Relaxed structures: Fm-3m NaCl(100) on R-3m KHoS2(10-14)

9 cells of NaCl(100) on 4 of KHoS2(10-14), with [01-1] along [4-40-1]; the film is strained by +3.5% and −3.9% in the plane and +0.5% along its normal. The learned potential PET-MAD placed the film on the substrate, for up to three pairs of terminations. DFT then relaxed up to 6 Å on each side of the interface, with the rest of the substrate held and the rest of the film rigid, and the same atoms of each slab alone.

The interface (63 Cl, 28 Ho, 28 K, 63 Na and 56 S atoms), relaxed in r2SCAN+rVV10:
238
Lattice="7.9991 8.6145 0 -7.9991 8.6145 0 0 0 51.2" pbc="T T F"
K -3.994 6.004 6.638
K 0.006 6.004 6.638
K 4.005 6.004 6.638
S -5.997 8.479 6.634
S -1.997 8.479 6.634
S 2.002 8.479 6.634
S 6.002 8.479 6.634
K 0.006 14.619 6.638
Ho 0 1.606 7.021
S -1.998 3.525 6.988
S 2.002 3.525 6.988
Ho -3.999 10.221 7.021
Ho 0 10.221 7.021
Ho 4 10.221 7.021
S -1.998 12.139 6.988
S 2.001 12.139 6.988
S 0.001 1.724 9.669
Ho -2 3.644 9.738
Ho 1.999 3.644 9.738
K -5.997 7.886 9.741
K -1.998 7.886 9.741
K 2.002 7.886 9.741
K 6.001 7.886 9.741
S -3.999 10.339 9.669
S 0.001 10.339 9.669
S 4 10.339 9.669
Ho -2 12.259 9.738
Ho 1.999 12.259 9.738
S -4 5.494 9.917
S 0 5.494 9.917
S 3.999 5.494 9.917
S 0 14.109 9.917
S -2 3.63 12.517
S 2 3.63 12.517
S -2 12.245 12.517
S 2 12.245 12.517
K 0 1.187 12.701
Ho -4 5.494 12.701
Ho 0 5.494 12.701
Ho 4 5.494 12.701
K -4 9.801 12.701
K 0 9.801 12.701
K 4 9.801 12.701
Ho 0 14.109 12.701
S -5.999 7.358 12.885
S -2 7.358 12.885
S 2 7.358 12.885
S 5.999 7.358 12.885
S -4 5.487 15.441
S 0 5.487 15.441
S 4 5.487 15.441
S 0 14.101 15.441
K -2 3.044 15.625
K 2 3.044 15.625
Ho -5.999 7.351 15.625
Ho -2 7.351 15.625
Ho 2 7.351 15.625
Ho 5.999 7.351 15.625
K -2 11.658 15.625
K 2 11.658 15.625
S 0 0.601 15.809
S -4 9.215 15.809
S 0 9.215 15.809
S 4 9.215 15.809
S -5.999 7.344 18.365
S -2 7.344 18.365
S 2 7.344 18.365
S 5.999 7.344 18.365
Ho 0 0.593 18.549
K -4 4.901 18.549
K 0 4.901 18.549
K 4 4.901 18.549
Ho -4 9.208 18.549
Ho 0 9.208 18.549
Ho 4 9.208 18.549
K 0 13.515 18.549
S -2 2.458 18.733
S 2 2.458 18.733
S -2 11.072 18.733
S 2 11.072 18.733
S 0.006 0.593 21.304
S -4.005 9.207 21.304
S -0.002 9.206 21.312
S 4.002 9.206 21.312
Ho -2.017 2.43 21.483
Ho 2 2.415 21.464
S 0.007 4.341 21.543
S 3.993 4.341 21.542
K -5.999 6.766 21.541
K -2.022 6.799 21.495
K 2 6.825 21.479
K 6.022 6.799 21.494
Ho -1.982 11.044 21.483
Ho 2 11.063 21.515
S -3.992 4.319 21.634
S -0.007 12.934 21.634
Ho 0.009 4.446 24.126
Ho 3.99 4.447 24.125
S -1.94 2.526 24.2
S 2 2.558 24.197
S -2.06 11.141 24.2
S 1.999 11.127 24.23
Ho -3.968 4.372 24.319
Ho -0.033 12.987 24.319
K 0.018 0.1 24.567
S -2.001 6.175 24.579
S 2 6.199 24.592
K -4.017 8.715 24.564
K 0.006 8.665 24.62
K 3.993 8.665 24.616
S 2 14.699 24.645
S -1.999 14.79 24.577
Cl -3.422 4.045 27.34
Cl -0.583 12.661 27.338
Na 1.997 6.823 27.513
Cl -0.681 1.2 27.649
Na -3.296 6.896 27.592
Cl 1.996 9.707 27.642
Cl -3.325 9.816 27.647
Na 1.997 12.963 27.643
Na -0.709 15.512 27.6
Na -0.724 4.144 27.839
Cl 1.996 4.054 27.777
Na -3.283 12.757 27.839
Cl -0.641 7.03 27.855
Cl 4.635 7.028 27.854
Cl -6.002 7.163 27.93
Na -6.003 9.933 27.859
Na -0.658 9.863 27.896
Na 4.651 9.861 27.896
Cl 1.995 12.693 30.443
Na -0.662 1.167 30.514
Cl -0.707 4.064 30.533
Cl -3.325 6.925 30.519
Na -3.347 9.78 30.513
Na 1.995 9.772 30.477
Cl -3.301 12.678 30.533
Cl -0.682 15.54 30.519
Na -3.362 4.119 30.577
Na 1.995 4.128 30.558
Cl 1.996 6.946 30.564
Na -6.003 7.001 30.595
Na -0.656 6.976 30.573
Na 4.647 6.975 30.573
Cl -6.004 9.886 30.598
Cl -0.676 9.895 30.577
Cl 4.667 9.895 30.577
Na -0.646 12.733 30.578
Cl -0.671 1.22 33.341
Cl -3.337 4.091 33.341
Na -0.671 4.091 33.341
Cl 1.996 4.091 33.341
Cl -6.003 6.963 33.341
Na -3.337 6.963 33.341
Cl -0.671 6.963 33.341
Na 1.996 6.963 33.341
Cl 4.662 6.963 33.341
Na -6.003 9.835 33.341
Cl -3.337 9.835 33.341
Na -0.671 9.835 33.341
Cl 1.996 9.835 33.341
Na 4.662 9.835 33.341
Na -3.337 12.706 33.341
Cl -0.671 12.706 33.341
Na 1.996 12.706 33.341
Na -0.671 15.578 33.341
Na -0.671 1.22 36.13
Na -3.337 4.091 36.13
Cl -0.671 4.091 36.13
Na 1.996 4.091 36.13
Na -6.003 6.963 36.13
Cl -3.337 6.963 36.13
Na -0.671 6.963 36.13
Cl 1.996 6.963 36.13
Na 4.662 6.963 36.13
Cl -6.003 9.835 36.13
Na -3.337 9.835 36.13
Cl -0.671 9.835 36.13
Na 1.996 9.835 36.13
Cl 4.662 9.835 36.13
Cl -3.337 12.706 36.13
Na -0.671 12.706 36.13
Cl 1.996 12.706 36.13
Cl -0.671 15.578 36.13
Cl -0.671 1.22 38.918
Cl -3.337 4.091 38.918
Na -0.671 4.091 38.918
Cl 1.996 4.091 38.918
Cl -6.003 6.963 38.918
Na -3.337 6.963 38.918
Cl -0.671 6.963 38.918
Na 1.996 6.963 38.918
Cl 4.662 6.963 38.918
Na -6.003 9.835 38.918
Cl -3.337 9.835 38.918
Na -0.671 9.835 38.918
Cl 1.996 9.835 38.918
Na 4.662 9.835 38.918
Na -3.337 12.706 38.918
Cl -0.671 12.706 38.918
Na 1.996 12.706 38.918
Na -0.671 15.578 38.918
Na -0.661 1.228 41.725
Na -3.327 4.099 41.725
Cl -0.665 4.09 41.692
Na 2.006 4.099 41.725
Na -5.993 6.971 41.725
Cl -3.331 6.962 41.692
Na -0.661 6.971 41.725
Cl 2.002 6.962 41.692
Na 4.672 6.971 41.725
Cl -5.997 9.833 41.692
Na -3.327 9.842 41.725
Cl -0.665 9.833 41.692
Na 2.006 9.842 41.725
Cl 4.668 9.833 41.692
Cl -3.331 12.705 41.692
Na -0.661 12.714 41.725
Cl 2.002 12.704 41.692
Cl -0.665 15.576 41.692
Na -0.667 4.094 44.438
Na -3.333 6.966 44.438
Na 2 6.966 44.438
Na -6 9.837 44.438
Na -0.667 9.837 44.438
Na 4.666 9.837 44.438
Na -3.333 12.709 44.438
Na 2 12.709 44.438
Na -0.667 15.58 44.438
Cl -0.666 1.22 44.546
Cl -3.333 4.091 44.546
Cl 2 4.091 44.546
Cl -5.999 6.963 44.546
Cl -0.667 6.963 44.546
Cl 4.666 6.963 44.546
Cl -3.333 9.834 44.546
Cl 2 9.834 44.546
Cl -0.666 12.706 44.546

The strained slab of Fm-3m NaCl(100) alone (63 Cl and 63 Na atoms), relaxed in r2SCAN+rVV10:
126
Lattice="7.9991 8.6145 0 -7.9991 8.6145 0 0 0 30.24" pbc="T T F"
Cl -0.667 1.212 6.707
Cl -3.331 4.082 6.71
Cl 2.001 4.081 6.707
Cl -6 6.952 6.706
Cl -0.664 6.954 6.707
Cl 4.665 6.957 6.705
Cl -3.332 9.825 6.708
Cl 2 9.826 6.71
Cl -0.666 12.7 6.707
Na -0.664 4.088 6.816
Na -3.331 6.957 6.818
Na 2.001 6.956 6.816
Na -5.999 9.826 6.816
Na -0.666 9.832 6.817
Na 4.667 9.829 6.818
Na -3.333 12.702 6.817
Na 2.002 12.698 6.821
Na -0.669 15.576 6.817
Na -0.668 1.21 9.517
Na -3.337 4.08 9.515
Na 1.998 4.084 9.514
Na -6.004 6.95 9.515
Na -0.668 6.954 9.515
Na 4.662 6.966 9.512
Na -3.337 9.825 9.515
Na 1.995 9.823 9.515
Na -0.671 12.697 9.516
Cl -0.67 4.082 9.556
Cl -3.337 6.952 9.555
Cl 1.996 6.952 9.556
Cl -6.003 9.825 9.556
Cl -0.671 9.825 9.556
Cl 4.663 9.818 9.556
Cl -3.336 12.7 9.553
Cl 1.995 12.696 9.557
Cl -0.67 15.569 9.556
Cl -0.673 1.211 12.33
Cl -3.34 4.082 12.33
Na -0.673 4.082 12.33
Cl 1.993 4.082 12.33
Cl -6.006 6.954 12.33
Na -3.34 6.954 12.33
Cl -0.674 6.954 12.33
Na 1.993 6.954 12.33
Cl 4.659 6.954 12.33
Na -6.006 9.825 12.33
Cl -3.34 9.825 12.33
Na -0.673 9.825 12.33
Cl 1.993 9.825 12.33
Na 4.659 9.825 12.33
Na -3.34 12.697 12.33
Cl -0.674 12.697 12.33
Na 1.993 12.697 12.33
Na -0.674 15.568 12.33
Na -0.673 1.211 15.118
Na -3.34 4.082 15.118
Cl -0.673 4.082 15.118
Na 1.993 4.082 15.118
Na -6.006 6.954 15.118
Cl -3.34 6.954 15.118
Na -0.674 6.954 15.118
Cl 1.993 6.954 15.118
Na 4.659 6.954 15.118
Cl -6.006 9.825 15.118
Na -3.34 9.825 15.118
Cl -0.673 9.825 15.118
Na 1.993 9.825 15.118
Cl 4.659 9.825 15.118
Cl -3.34 12.697 15.118
Na -0.674 12.697 15.118
Cl 1.993 12.697 15.118
Cl -0.674 15.568 15.118
Cl -0.673 1.211 17.907
Cl -3.34 4.082 17.907
Na -0.673 4.082 17.907
Cl 1.993 4.082 17.907
Cl -6.006 6.954 17.907
Na -3.34 6.954 17.907
Cl -0.674 6.954 17.907
Na 1.993 6.954 17.907
Cl 4.659 6.954 17.907
Na -6.006 9.825 17.907
Cl -3.34 9.825 17.907
Na -0.673 9.825 17.907
Cl 1.993 9.825 17.907
Na 4.659 9.825 17.907
Na -3.34 12.697 17.907
Cl -0.674 12.697 17.907
Na 1.993 12.697 17.907
Na -0.674 15.568 17.907
Na -0.663 1.218 20.714
Na -3.33 4.09 20.714
Cl -0.667 4.081 20.681
Na 2.003 4.09 20.714
Na -5.996 6.961 20.714
Cl -3.334 6.952 20.681
Na -0.663 6.961 20.714
Cl 1.999 6.952 20.681
Na 4.669 6.961 20.714
Cl -6 9.824 20.681
Na -3.33 9.833 20.714
Cl -0.667 9.824 20.681
Na 2.003 9.833 20.714
Cl 4.665 9.824 20.681
Cl -3.334 12.695 20.681
Na -0.663 12.704 20.714
Cl 1.999 12.695 20.681
Cl -0.668 15.567 20.681
Na -0.67 4.085 23.426
Na -3.336 6.956 23.426
Na 1.997 6.956 23.426
Na -6.002 9.828 23.426
Na -0.67 9.828 23.426
Na 4.663 9.828 23.426
Na -3.336 12.699 23.426
Na 1.997 12.699 23.426
Na -0.67 15.571 23.426
Cl -0.669 1.21 23.535
Cl -3.336 4.082 23.535
Cl 1.997 4.082 23.535
Cl -6.002 6.953 23.535
Cl -0.669 6.953 23.535
Cl 4.663 6.953 23.535
Cl -3.336 9.825 23.535
Cl 1.997 9.825 23.535
Cl -0.669 12.697 23.535
